Relaxed crystal structures

Cu2TiTe3 (C2/m), relaxed in PBEsol:
{"group": "C2/m", "cell": {"a": 19.576, "b": 3.931, "c": 7.031, "beta": 96.77}, "sites": [["Cu", "4i", 0.0463, 0, 0.1513], ["Cu", "4i", 0.2857, 0, 0.5749], ["Ti", "4i", 0.3544, 0, 0.9416], ["Te", "4i", 0.0861, 0, 0.8219], ["Te", "4i", 0.2484, 0, 0.2079], ["Te", "4i", 0.4177, 0, 0.6294]]}
